Relaxed point defects in ThPbI6 (R-3)

Each is one defect in a periodic cell, named by the atoms that it adds and removes. Nearby atoms may have rearranged, and its site needn't be the most stable one. Unless it was free, the lattice is the bulk crystal's, which may come from another functional.

Tl in place of one Pb atom (I36Pb5Th6Tl, charge +1), relaxed in r2SCAN+rVV10:
48
Lattice="3.8109 11.001 -7.0298 11.4326 2.2002 7.0298 11.4326 -2.2002 -7.0298" pbc="T T T"
I 13.837 2.304 -8.755
I 14.097 6.681 -8.775
I 17.634 8.879 -8.78
I 10.067 8.859 -8.69
Th 3.878 10.985 -7.056
Th 15.191 4.424 -7.016
Th 19.054 10.952 -7.021
I 8.989 6.523 -5.351
I 24.15 11.078 -5.41
I 12.845 -0.099 -5.313
I 8.74 2.093 -5.326
I 16.34 2.187 -5.251
I 5.092 4.567 -5.26
I 12.681 4.604 -5.282
I 20.342 4.562 -5.301
I 4.969 8.719 -5.302
I 20.164 8.693 -5.28
I 12.689 8.758 -5.259
I 8.943 11.16 -5.292
I 16.559 6.627 -5.235
I 16.462 11.031 -5.238
Pb 3.825 2.206 -3.504
Pb 11.418 2.203 -3.534
Pb 19.055 2.198 -3.518
Pb 7.626 8.813 -3.524
Tl 15.212 8.804 -3.522
Pb 22.861 8.789 -3.516
I 10.146 -0.17 -1.785
I 21.777 2.217 -1.794
I 10.065 4.524 -1.764
I 14.018 6.558 -1.796
I 17.777 8.823 -1.785
I 10.334 8.895 -1.774
I 13.909 10.977 -1.796
I 17.759 -0.163 -1.739
I 14.043 2.242 -1.656
I 6.507 2.314 -1.713
I 17.609 4.446 -1.721
I 21.545 6.445 -1.747
I 6.342 6.524 -1.64
Th 7.655 0.048 -0.01
Th 11.43 6.648 -0.01
Th 19.021 6.561 -0.002
I 9.081 2.127 1.731
I 12.633 4.358 1.653
I 12.853 8.725 1.738
I 16.615 2.058 1.778
I 14.01 1.984 5.267
